Relaxed structures: amorphous Si0.7La0.3O1.35N0.34 on 4H-SiC

The learned potential PET-MAD made the insulator by melting and quenching. DFT then relaxed each cell, the stacks only partly.

A periodic stack with two interfaces, and hydrogen caps where the channel is cut (C120H24La12N16O62Si148), relaxed in r2SCAN:
382
Lattice="9.2284 5.328 0 -9.2284 5.328 0 0 0 45.92" pbc="T T T"
Si -0.001 0.005 0.037
Si 1.52 2.61 0.041
Si -3.018 5.303 0.046
Si 3.06 5.271 0.029
Si -1.538 2.651 0.087
C 0.016 7.095 0.55
C -4.587 4.417 0.589
C 4.623 4.429 0.619
C -6.119 7.096 0.57
C -3.059 7.086 0.629
C 3.1 7.067 0.598
C 6.161 7.068 0.625
C -1.524 9.756 0.637
C 1.564 9.75 0.553
C 0.002 1.752 0.707
C -1.507 4.426 0.697
C 1.533 4.404 0.67
Si -0.001 1.774 2.55
Si -4.61 4.434 2.492
Si -1.529 4.438 2.544
Si 1.532 4.433 2.531
Si 4.615 4.439 2.508
Si 7.692 4.44 2.515
Si -6.142 7.105 2.493
Si -3.075 7.101 2.51
Si 0.001 7.101 2.486
Si 3.083 7.096 2.494
Si 6.151 7.093 2.511
Si 1.544 9.763 2.485
C -1.538 0.888 3.142
C 1.538 0.888 3.142
C -6.152 3.552 3.142
C -3.076 3.552 3.142
C 0 3.552 3.142
C 3.076 3.552 3.142
C 6.152 3.552 3.142
C -4.614 6.216 3.142
C -1.538 6.216 3.142
C 1.538 6.216 3.142
C 4.614 6.216 3.142
C 0 8.88 3.142
Si -1.538 0.888 5.036
Si 1.538 0.888 5.036
Si -6.152 3.552 5.036
Si -3.076 3.552 5.036
Si 0 3.552 5.036
Si 3.076 3.552 5.036
Si 6.152 3.552 5.036
Si -4.614 6.216 5.036
Si -1.538 6.216 5.036
Si 1.538 6.216 5.036
Si 4.614 6.216 5.036
Si 0 8.88 5.036
C -3.076 1.776 5.666
C 0 1.776 5.666
C 3.076 1.776 5.666
C -7.69 4.44 5.666
C -4.614 4.44 5.666
C -1.538 4.44 5.666
C 1.538 4.44 5.666
C 4.614 4.44 5.666
C 7.69 4.44 5.666
C -3.076 7.104 5.666
C 0 7.104 5.666
C 3.076 7.104 5.666
Si -3.076 1.776 7.554
Si 0 1.776 7.554
Si 3.076 1.776 7.554
Si -7.69 4.44 7.554
Si -4.614 4.44 7.554
Si -1.538 4.44 7.554
Si 1.538 4.44 7.554
Si 4.614 4.44 7.554
Si 7.69 4.44 7.554
Si -3.076 7.104 7.554
Si 0 7.104 7.554
Si 3.076 7.104 7.554
C 0 0 8.178
C -4.614 2.664 8.178
C -1.538 2.664 8.178
C 1.538 2.664 8.178
C 4.614 2.664 8.178
C -6.152 5.328 8.178
C -3.076 5.328 8.178
C 0 5.328 8.178
C 3.076 5.328 8.178
C 6.152 5.328 8.178
C -1.538 7.992 8.178
C 1.538 7.992 8.178
Si 0 0 10.071
Si -4.614 2.664 10.071
Si -1.538 2.664 10.071
Si 1.538 2.664 10.071
Si 4.614 2.664 10.071
Si -6.152 5.328 10.071
Si -3.076 5.328 10.071
Si 0 5.328 10.071
Si 3.076 5.328 10.071
Si 6.152 5.328 10.071
Si -1.538 7.992 10.071
Si 1.538 7.992 10.071
C -3.076 1.776 10.702
C 0 1.776 10.702
C 3.076 1.776 10.702
C -7.69 4.44 10.702
C -4.614 4.44 10.702
C -1.538 4.44 10.702
C 1.538 4.44 10.702
C 4.614 4.44 10.702
C 7.69 4.44 10.702
C -3.076 7.104 10.702
C 0 7.104 10.702
C 3.076 7.104 10.702
H -3.076 1.776 11.772
H 0 1.776 11.772
H 3.076 1.776 11.772
H -7.69 4.44 11.772
H -4.614 4.44 11.772
H -1.538 4.44 11.772
H 1.538 4.44 11.772
H 4.614 4.44 11.772
H 7.69 4.44 11.772
H -3.076 7.104 11.772
H 0 7.104 11.772
H 3.076 7.104 11.772
H -3.076 1.776 15.632
H 0 1.776 15.632
H 3.076 1.776 15.632
H -7.69 4.44 15.632
H -4.614 4.44 15.632
H -1.538 4.44 15.632
H 1.538 4.44 15.632
H 4.614 4.44 15.632
H 7.69 4.44 15.632
H -3.076 7.104 15.632
H 0 7.104 15.632
H 3.076 7.104 15.632
C -3.076 1.776 16.702
C 0 1.776 16.702
C 3.076 1.776 16.702
C -7.69 4.44 16.702
C -4.614 4.44 16.702
C -1.538 4.44 16.702
C 1.538 4.44 16.702
C 4.614 4.44 16.702
C 7.69 4.44 16.702
C -3.076 7.104 16.702
C 0 7.104 16.702
C 3.076 7.104 16.702
Si 0 0 17.333
Si -4.614 2.664 17.333
Si -1.538 2.664 17.333
Si 1.538 2.664 17.333
Si 4.614 2.664 17.333
Si -6.152 5.328 17.333
Si -3.076 5.328 17.333
Si 0 5.328 17.333
Si 3.076 5.328 17.333
Si 6.152 5.328 17.333
Si -1.538 7.992 17.333
Si 1.538 7.992 17.333
C 0 0 19.227
C -4.614 2.664 19.227
C -1.538 2.664 19.227
C 1.538 2.664 19.227
C 4.614 2.664 19.227
C -6.152 5.328 19.227
C -3.076 5.328 19.227
C 0 5.328 19.227
C 3.076 5.328 19.227
C 6.152 5.328 19.227
C -1.538 7.992 19.227
C 1.538 7.992 19.227
Si -3.076 1.776 19.85
Si 0 1.776 19.85
Si 3.076 1.776 19.85
Si -7.69 4.44 19.85
Si -4.614 4.44 19.85
Si -1.538 4.44 19.85
Si 1.538 4.44 19.85
Si 4.614 4.44 19.85
Si 7.69 4.44 19.85
Si -3.076 7.104 19.85
Si 0 7.104 19.85
Si 3.076 7.104 19.85
C -3.076 1.776 21.738
C 0 1.776 21.738
C 3.076 1.776 21.738
C -7.69 4.44 21.738
C -4.614 4.44 21.738
C -1.538 4.44 21.738
C 1.538 4.44 21.738
C 4.614 4.44 21.738
C 7.69 4.44 21.738
C -3.076 7.104 21.738
C 0 7.104 21.738
C 3.076 7.104 21.738
Si -1.538 0.888 22.369
Si 1.538 0.888 22.369
Si -6.152 3.552 22.369
Si -3.076 3.552 22.369
Si 0 3.552 22.369
Si 3.076 3.552 22.369
Si 6.152 3.552 22.369
Si -4.614 6.216 22.369
Si -1.538 6.216 22.369
Si 1.538 6.216 22.369
Si 4.614 6.216 22.369
Si 0 8.88 22.369
C -1.538 0.888 24.262
C 1.538 0.888 24.262
C -6.152 3.552 24.262
C -3.076 3.552 24.262
C 0 3.552 24.262
C 3.076 3.552 24.262
C 6.152 3.552 24.262
C -4.614 6.216 24.262
C -1.538 6.216 24.262
C 1.538 6.216 24.262
C 4.614 6.216 24.262
C 0 8.88 24.262
Si 3.072 1.776 24.842
Si -1.543 4.441 24.841
Si -3.086 1.781 24.9
Si -0.003 1.777 24.877
Si -4.621 4.435 24.893
Si 1.54 4.449 24.888
Si 4.61 4.451 24.883
Si -3.07 7.109 24.883
Si -0.008 7.112 24.914
Si 3.078 7.109 24.929
Si -1.536 9.759 24.899
Si 1.532 9.762 24.933
C 3.06 1.791 26.687
C -1.564 4.452 26.694
C -3.098 1.802 26.791
C -0.011 1.8 26.767
C -4.641 4.45 26.803
C 1.524 4.472 26.8
C 4.602 4.47 26.759
C -3.082 7.12 26.787
C -0.041 7.12 26.83
C 3.071 7.128 26.83
C -1.543 9.759 26.783
C 1.509 9.771 26.899
Si -1.558 2.684 27.333
Si 1.537 2.684 27.323
Si 4.6 2.698 27.285
Si -3.095 5.337 27.313
Si -0.047 5.333 27.316
Si -0.06 0.039 27.428
Si 6.157 5.341 27.384
Si -6.166 5.368 27.366
Si -4.632 2.684 27.524
Si 3.082 5.359 27.466
Si 1.515 7.949 27.549
Si -1.576 8.013 27.506
O 4.456 2.633 28.918
O -0.268 0.246 29.026
O 1.764 2.628 28.968
O -1.531 2.912 28.978
O -2.932 5.199 28.982
O -0.276 5.184 29.004
O 6.227 5.338 28.976
O -6.053 5.672 29.028
O 3.098 5.362 29.1
O 1.432 7.705 29.14
O -4.603 2.766 29.17
O -1.696 7.968 29.164
Si 3.131 1.941 29.525
Si -1.611 4.404 29.612
Si -0.64 0.436 30.578
La 1.357 5.959 30.638
La 4.978 5.991 30.627
Si -1.972 8.358 30.745
La -4.537 4.554 30.927
O 0.635 1.234 31.149
N 3.306 1.944 31.201
O -1.798 4.497 31.171
O -0.898 9.59 31.152
O -1.868 1.338 31.263
N 5.772 3.632 31.268
N -6.739 4.725 31.894
Si -7.2 6.318 31.929
O -1.493 7.227 31.856
Si 4.285 3.244 31.951
O 3.447 4.661 32.002
O 1.697 7.39 32.354
N -3.696 2.731 32.673
Si -2.218 1.867 32.839
O 0.843 4.524 32.996
Si 1.892 8.898 32.965
O 1.669 1.753 33.353
O -0.884 2.723 33.426
O -4.617 7.967 33.425
La -1.598 5.352 33.49
N -4.201 5.246 33.57
Si 0.724 3.063 33.694
O 6.905 5.87 33.739
La -1.847 9.021 33.739
O 0.59 9.522 33.794
Si -4.549 3.597 33.947
N 3.016 8.618 34.235
La 2.362 6.047 34.426
Si -4.405 6.703 34.454
O -0.014 6.737 34.946
O -2.903 6.997 35.053
N 1.259 3.284 35.336
O 3.697 4.419 35.296
O -3.947 3.166 35.387
La -7.491 5.091 35.619
N -5.564 6.904 35.75
Si 2.941 3.143 35.902
N -1.381 3.805 36.05
O -1.196 8.934 36.136
Si -0.354 7.532 36.337
Si 0.07 2.983 36.539
Si -2.901 3.168 36.575
O 0.119 1.382 36.825
O 1.154 8.238 36.8
O -2.916 1.758 37.285
Si -1.314 4.887 37.495
O 2.294 6.088 37.471
N -1.177 6.564 37.47
O 2.746 3.446 37.554
La -3.581 7.095 37.739
N -3.086 4.418 37.8
La 7.46 5.307 37.823
N 0.218 4.074 37.925
O 3.512 8.591 37.985
Si 2.126 7.667 38.062
Si 1.822 4.672 38.187
Si -4.422 3.89 38.906
O 6.009 3.868 39.19
O -4.993 5.393 39.382
O 1.305 7.702 39.385
O 8.865 5.192 39.513
O 2.019 4.832 39.756
O -2.756 6.496 39.973
O -3.98 2.938 40.073
La 0.905 1.573 40.396
O -4.972 7.741 40.434
La -0.805 8.213 40.445
Si -4.217 6.271 40.603
Si 5.252 3.744 40.678
O 4.243 5.008 41.01
Si 2.64 5.19 41.209
O -6.998 6.048 41.838
O 2.383 6.594 41.907
N -2.868 8.9 41.902
O -4.445 5.593 42.038
O -0.478 1.67 42.099
O 1.833 4.087 42.092
O -1.865 4.177 42.104
O 0.518 8.491 42.094
La -3.375 2.398 42.299
O -6.072 3.626 42.302
Si -5.924 5.21 42.657
Si 1.899 7.97 42.657
Si -1.477 4.403 43.623
Si -2.999 8.895 43.567
Si -0.129 1.771 43.668
Si 1.51 4.237 43.693
N 0.048 5.085 44.136
N 1.306 2.622 44.223
O 6.17 5.112 44.242
O -6.003 5.396 44.247
O 4.746 7.883 44.248
O -4.324 8.135 44.242
O -0.069 0.28 44.334
N -1.461 2.732 44.274
O 2.81 5.01 44.326
O 1.73 7.837 44.254
O -1.707 8.15 44.278
O -2.707 5.215 44.356
Si 4.648 7.951 45.847
Si -6.102 5.318 45.874
Si 0.016 5.295 45.912
Si 6.164 5.303 45.904
Si -4.565 7.994 45.877
Si -1.537 7.994 45.904
Si 1.588 7.953 45.866

A periodic stack with two interfaces, and hydrogen caps where the channel is cut (C120H24La12N16O62Si148), relaxed in r2SCAN:
382
Lattice="9.2284 5.328 0 -9.2284 5.328 0 0 0 46.0908" pbc="T T T"
Si 0.029 5.311 0.001
Si 1.532 2.691 0.064
Si 4.565 2.651 0.124
Si -6.188 5.341 0.139
Si -3.048 5.324 0.136
Si 1.503 7.938 0.106
Si -1.596 7.995 0.132
C -0.036 1.744 0.459
C -3.127 1.813 0.497
C -4.622 4.444 0.589
C -1.529 4.42 0.646
C 4.631 4.446 0.586
C 7.676 4.452 0.629
C 3.074 7.102 0.608
C 3.033 1.782 0.74
C 1.557 4.448 0.66
C -3.117 7.089 0.729
C -0.045 7.09 0.673
C 1.525 9.736 0.658
Si -3.089 1.787 2.442
Si -0.015 1.766 2.457
Si -4.611 4.43 2.516
Si -1.534 4.429 2.516
Si 1.544 4.442 2.524
Si 4.62 4.446 2.493
Si 7.689 4.449 2.51
Si -0.01 7.097 2.538
Si 3.086 7.1 2.502
Si 1.529 9.764 2.536
Si 3.068 1.782 2.575
Si -3.083 7.101 2.576
C -1.538 0.888 3.142
C 1.538 0.888 3.142
C -6.152 3.552 3.142
C -3.076 3.552 3.142
C 0 3.552 3.142
C 3.076 3.552 3.142
C 6.152 3.552 3.142
C -4.614 6.216 3.142
C -1.538 6.216 3.142
C 1.538 6.216 3.142
C 4.614 6.216 3.142
C 0 8.88 3.142
Si -1.538 0.888 5.036
Si 1.538 0.888 5.036
Si -6.152 3.552 5.036
Si -3.076 3.552 5.036
Si 0 3.552 5.036
Si 3.076 3.552 5.036
Si 6.152 3.552 5.036
Si -4.614 6.216 5.036
Si -1.538 6.216 5.036
Si 1.538 6.216 5.036
Si 4.614 6.216 5.036
Si 0 8.88 5.036
C -3.076 1.776 5.666
C 0 1.776 5.666
C 3.076 1.776 5.666
C -7.69 4.44 5.666
C -4.614 4.44 5.666
C -1.538 4.44 5.666
C 1.538 4.44 5.666
C 4.614 4.44 5.666
C 7.69 4.44 5.666
C -3.076 7.104 5.666
C 0 7.104 5.666
C 3.076 7.104 5.666
Si -3.076 1.776 7.554
Si 0 1.776 7.554
Si 3.076 1.776 7.554
Si -7.69 4.44 7.554
Si -4.614 4.44 7.554
Si -1.538 4.44 7.554
Si 1.538 4.44 7.554
Si 4.614 4.44 7.554
Si 7.69 4.44 7.554
Si -3.076 7.104 7.554
Si 0 7.104 7.554
Si 3.076 7.104 7.554
C 0 0 8.178
C -4.614 2.664 8.178
C -1.538 2.664 8.178
C 1.538 2.664 8.178
C 4.614 2.664 8.178
C -6.152 5.328 8.178
C -3.076 5.328 8.178
C 0 5.328 8.178
C 3.076 5.328 8.178
C 6.152 5.328 8.178
C -1.538 7.992 8.178
C 1.538 7.992 8.178
Si 0 0 10.071
Si -4.614 2.664 10.071
Si -1.538 2.664 10.071
Si 1.538 2.664 10.071
Si 4.614 2.664 10.071
Si -6.152 5.328 10.071
Si -3.076 5.328 10.071
Si 0 5.328 10.071
Si 3.076 5.328 10.071
Si 6.152 5.328 10.071
Si -1.538 7.992 10.071
Si 1.538 7.992 10.071
C -3.076 1.776 10.702
C 0 1.776 10.702
C 3.076 1.776 10.702
C -7.69 4.44 10.702
C -4.614 4.44 10.702
C -1.538 4.44 10.702
C 1.538 4.44 10.702
C 4.614 4.44 10.702
C 7.69 4.44 10.702
C -3.076 7.104 10.702
C 0 7.104 10.702
C 3.076 7.104 10.702
H -3.076 1.776 11.772
H 0 1.776 11.772
H 3.076 1.776 11.772
H -7.69 4.44 11.772
H -4.614 4.44 11.772
H -1.538 4.44 11.772
H 1.538 4.44 11.772
H 4.614 4.44 11.772
H 7.69 4.44 11.772
H -3.076 7.104 11.772
H 0 7.104 11.772
H 3.076 7.104 11.772
H -3.076 1.776 15.632
H 0 1.776 15.632
H 3.076 1.776 15.632
H -7.69 4.44 15.632
H -4.614 4.44 15.632
H -1.538 4.44 15.632
H 1.538 4.44 15.632
H 4.614 4.44 15.632
H 7.69 4.44 15.632
H -3.076 7.104 15.632
H 0 7.104 15.632
H 3.076 7.104 15.632
C -3.076 1.776 16.702
C 0 1.776 16.702
C 3.076 1.776 16.702
C -7.69 4.44 16.702
C -4.614 4.44 16.702
C -1.538 4.44 16.702
C 1.538 4.44 16.702
C 4.614 4.44 16.702
C 7.69 4.44 16.702
C -3.076 7.104 16.702
C 0 7.104 16.702
C 3.076 7.104 16.702
Si 0 0 17.333
Si -4.614 2.664 17.333
Si -1.538 2.664 17.333
Si 1.538 2.664 17.333
Si 4.614 2.664 17.333
Si -6.152 5.328 17.333
Si -3.076 5.328 17.333
Si 0 5.328 17.333
Si 3.076 5.328 17.333
Si 6.152 5.328 17.333
Si -1.538 7.992 17.333
Si 1.538 7.992 17.333
C 0 0 19.227
C -4.614 2.664 19.227
C -1.538 2.664 19.227
C 1.538 2.664 19.227
C 4.614 2.664 19.227
C -6.152 5.328 19.227
C -3.076 5.328 19.227
C 0 5.328 19.227
C 3.076 5.328 19.227
C 6.152 5.328 19.227
C -1.538 7.992 19.227
C 1.538 7.992 19.227
Si -3.076 1.776 19.85
Si 0 1.776 19.85
Si 3.076 1.776 19.85
Si -7.69 4.44 19.85
Si -4.614 4.44 19.85
Si -1.538 4.44 19.85
Si 1.538 4.44 19.85
Si 4.614 4.44 19.85
Si 7.69 4.44 19.85
Si -3.076 7.104 19.85
Si 0 7.104 19.85
Si 3.076 7.104 19.85
C -3.076 1.776 21.738
C 0 1.776 21.738
C 3.076 1.776 21.738
C -7.69 4.44 21.738
C -4.614 4.44 21.738
C -1.538 4.44 21.738
C 1.538 4.44 21.738
C 4.614 4.44 21.738
C 7.69 4.44 21.738
C -3.076 7.104 21.738
C 0 7.104 21.738
C 3.076 7.104 21.738
Si -1.538 0.888 22.369
Si 1.538 0.888 22.369
Si -6.152 3.552 22.369
Si -3.076 3.552 22.369
Si 0 3.552 22.369
Si 3.076 3.552 22.369
Si 6.152 3.552 22.369
Si -4.614 6.216 22.369
Si -1.538 6.216 22.369
Si 1.538 6.216 22.369
Si 4.614 6.216 22.369
Si 0 8.88 22.369
C -1.538 0.888 24.262
C 1.538 0.888 24.262
C -6.152 3.552 24.262
C -3.076 3.552 24.262
C 0 3.552 24.262
C 3.076 3.552 24.262
C 6.152 3.552 24.262
C -4.614 6.216 24.262
C -1.538 6.216 24.262
C 1.538 6.216 24.262
C 4.614 6.216 24.262
C 0 8.88 24.262
Si 0.001 1.768 24.856
Si 3.072 1.777 24.873
Si -4.614 4.439 24.894
Si -1.533 4.442 24.858
Si 1.545 4.446 24.875
Si 4.616 4.444 24.92
Si -3.065 7.105 24.888
Si -0.001 7.107 24.922
Si 3.078 7.105 24.928
Si 6.152 7.103 24.891
Si -1.532 9.766 24.887
Si 1.542 9.758 24.875
C 0.005 1.757 26.719
C -1.513 4.439 26.701
C 1.557 4.46 26.742
C 1.56 9.749 26.73
C -3.064 1.779 26.792
C 3.064 1.787 26.758
C 4.635 4.446 26.845
C -4.603 4.452 26.786
C -3.041 7.106 26.763
C -1.505 9.777 26.772
C 0.004 7.116 26.873
C 3.098 7.106 26.851
Si -1.515 2.675 27.312
Si 1.511 2.681 27.293
Si -6.153 5.337 27.347
Si -4.58 2.685 27.431
Si -9.177 5.326 27.354
Si -3.029 5.314 27.38
Si 0.004 5.314 27.359
Si 6.204 5.338 27.413
Si -4.593 7.954 27.368
Si -1.548 8.028 27.441
Si 3.076 5.329 27.491
Si 1.565 8.002 27.512
O -1.321 2.769 28.929
O 1.28 2.797 28.954
O 0.035 5.108 29.019
O -2.89 5.239 28.965
O -8.969 5.262 29.008
O -6.361 5.33 28.993
O 6.446 5.332 29.046
O -4.615 7.748 28.962
O -4.43 2.715 29.056
O 2.947 5.281 29.133
O -1.675 8.231 29.127
N 1.588 8.182 29.239
Si -0.088 3.554 29.627
Si -7.644 4.49 29.619
Si 7.05 4.196 30.07
La 3.131 3.193 30.483
Si -4.238 2.94 30.628
La -3.184 6.576 30.691
O 5.753 3.711 30.947
La 1.869 6.448 30.988
O -4.662 4.445 31.1
O -2.734 2.71 31.198
O 7.998 4.781 31.235
N 0.022 3.578 31.258
O -7.375 4.728 31.268
O 4.037 7.255 31.441
O -5.521 6.704 31.7
Si -5.889 5.173 31.88
Si -1.367 3.166 32.123
O 3.471 4.729 32.113
La 5.894 5.709 32.379
O -1.723 6.841 32.373
O -1.252 1.805 32.975
O -1.936 4.342 33.066
La -0.007 0.007 33.317
O -5.933 4.803 33.445
Si -1.985 5.869 33.634
Si 3.121 4.783 33.706
N 1.848 5.913 33.77
O -3.58 5.995 34.171
O 2.77 3.289 34.306
N 7.337 4.827 34.529
N 4.542 5.405 34.45
Si -4.771 5 34.661
N -0.876 6.243 34.837
O -4.302 3.541 35.044
Si 0.697 5.61 35.042
O 1.215 1.383 35.306
O 0.481 3.975 35.288
O 1.246 9.432 35.336
Si 5.91 5.038 35.396
La 3.312 7.342 35.435
Si 1.715 2.959 35.515
O -5.738 5.568 35.895
La -0.702 8.123 36.038
Si -7.364 5.4 36.112
O 5.771 3.602 36.242
N 1.374 6.397 36.4
O 5.73 6.206 36.658
O 2.305 3.133 36.999
O -7.742 5.357 37.684
Si 5.955 3.489 37.828
O -2.629 7.325 37.946
Si 6.327 6.297 38.196
O 7.002 4.721 38.291
O -1.856 2.189 38.362
O -0.196 7.192 38.371
La 1.42 5.406 38.528
O 4.569 3.768 38.595
La 2.612 2.029 39.003
O -1.449 4.894 38.972
Si -1.579 6.538 38.969
O 0.469 3.21 39.329
O 2.657 7.601 39.283
N 5.077 6.314 39.427
Si -1.155 3.24 39.477
La 0.853 9.113 39.518
O -4.397 3.774 39.721
Si 4.607 4.706 40.033
Si 4.118 7.653 40.004
N -4.366 6.67 40.126
N -6.595 5.223 40.289
O 3.022 4.594 40.394
N -1.677 7.289 40.465
Si -4.876 5.138 40.554
O -1.678 2.745 40.904
Si -3.313 7.705 40.972
N 5.714 4.051 41.067
O 0.77 6.222 41.07
O 0.257 0.199 41.485
Si -0.65 6.681 41.68
O 3.969 7.492 41.685
Si -7.376 5.466 41.761
O -4.649 4.657 42.154
O -1.312 5.28 42.289
O 2.539 1.525 42.412
La 7.277 6.329 42.459
O -3.169 7.07 42.455
O -0.328 8.028 42.592
N 2.094 9.316 42.63
La 1.9 4.855 42.713
Si -5.488 3.404 42.794
Si 0.718 8.858 43.524
Si -1.359 4.589 43.77
Si -6.203 7.006 43.955
Si -3.165 7.143 43.994
N -1.698 2.978 44.163
O -4.963 2.926 44.275
N 0.06 5.196 44.414
O 3.114 5.357 44.437
O 6.334 5.455 44.364
O 0.048 10.147 44.36
O 1.852 2.686 44.507
O -2.816 5.528 44.507
N -4.701 7.651 44.484
O -6.3 5.531 44.605
O 1.377 7.84 44.58
O -1.927 7.97 44.611
Si -1.596 2.7 45.881
Si 4.534 8.026 45.932
Si 3.088 5.327 46.05
Si 6.164 5.356 45.958
Si -0.005 10.553 46.018
